Relaxed structures: Fr9Bi2Sb

In Fr9Bi2Sb, every Bi atom was replaced by P or As. Each began in the structure of Fr9Bi2Sb, and the atoms and the lattice relaxed within its symmetry.

Fr9SbP2 (Immm), relaxed in PBEsol:
{"group": "Immm", "cell": {"a": 6.304, "b": 9.032, "c": 18.933}, "sites": [["Fr", "2c", 0, 0, 0.5], ["Fr", "4g", 0, 0.2763, 0], ["Fr", "4i", 0, 0, 0.1496], ["Fr", "8l", 0, 0.2383, 0.3237], ["P", "4j", 0, 0.5, 0.1629], ["Sb", "2b", 0, 0.5, 0.5]]}

Fr9SbP2 (Immm), relaxed in r2SCAN:
{"group": "Immm", "cell": {"a": 6.435, "b": 9.276, "c": 19.344}, "sites": [["Fr", "2c", 0, 0, 0.5], ["Fr", "4g", 0, 0.2758, 0], ["Fr", "4i", 0, 0, 0.1493], ["Fr", "8l", 0, 0.2381, 0.3235], ["P", "4j", 0, 0.5, 0.1629], ["Sb", "2b", 0, 0.5, 0.5]]}

Fr9SbAs2 (Immm), relaxed in PBEsol:
{"group": "Immm", "cell": {"a": 6.376, "b": 9.07, "c": 19.155}, "sites": [["As", "4j", 0, 0.5, 0.1642], ["Fr", "2c", 0, 0, 0.5], ["Fr", "4g", 0, 0.2697, 0], ["Fr", "4i", 0, 0, 0.153], ["Fr", "8l", 0, 0.2411, 0.3257], ["Sb", "2b", 0, 0.5, 0.5]]}

Fr9SbAs2 (Immm), relaxed in r2SCAN:
{"group": "Immm", "cell": {"a": 6.509, "b": 9.316, "c": 19.554}, "sites": [["As", "4j", 0, 0.5, 0.1641], ["Fr", "2c", 0, 0, 0.5], ["Fr", "4g", 0, 0.2704, 0], ["Fr", "4i", 0, 0, 0.1524], ["Fr", "8l", 0, 0.2408, 0.3256], ["Sb", "2b", 0, 0.5, 0.5]]}
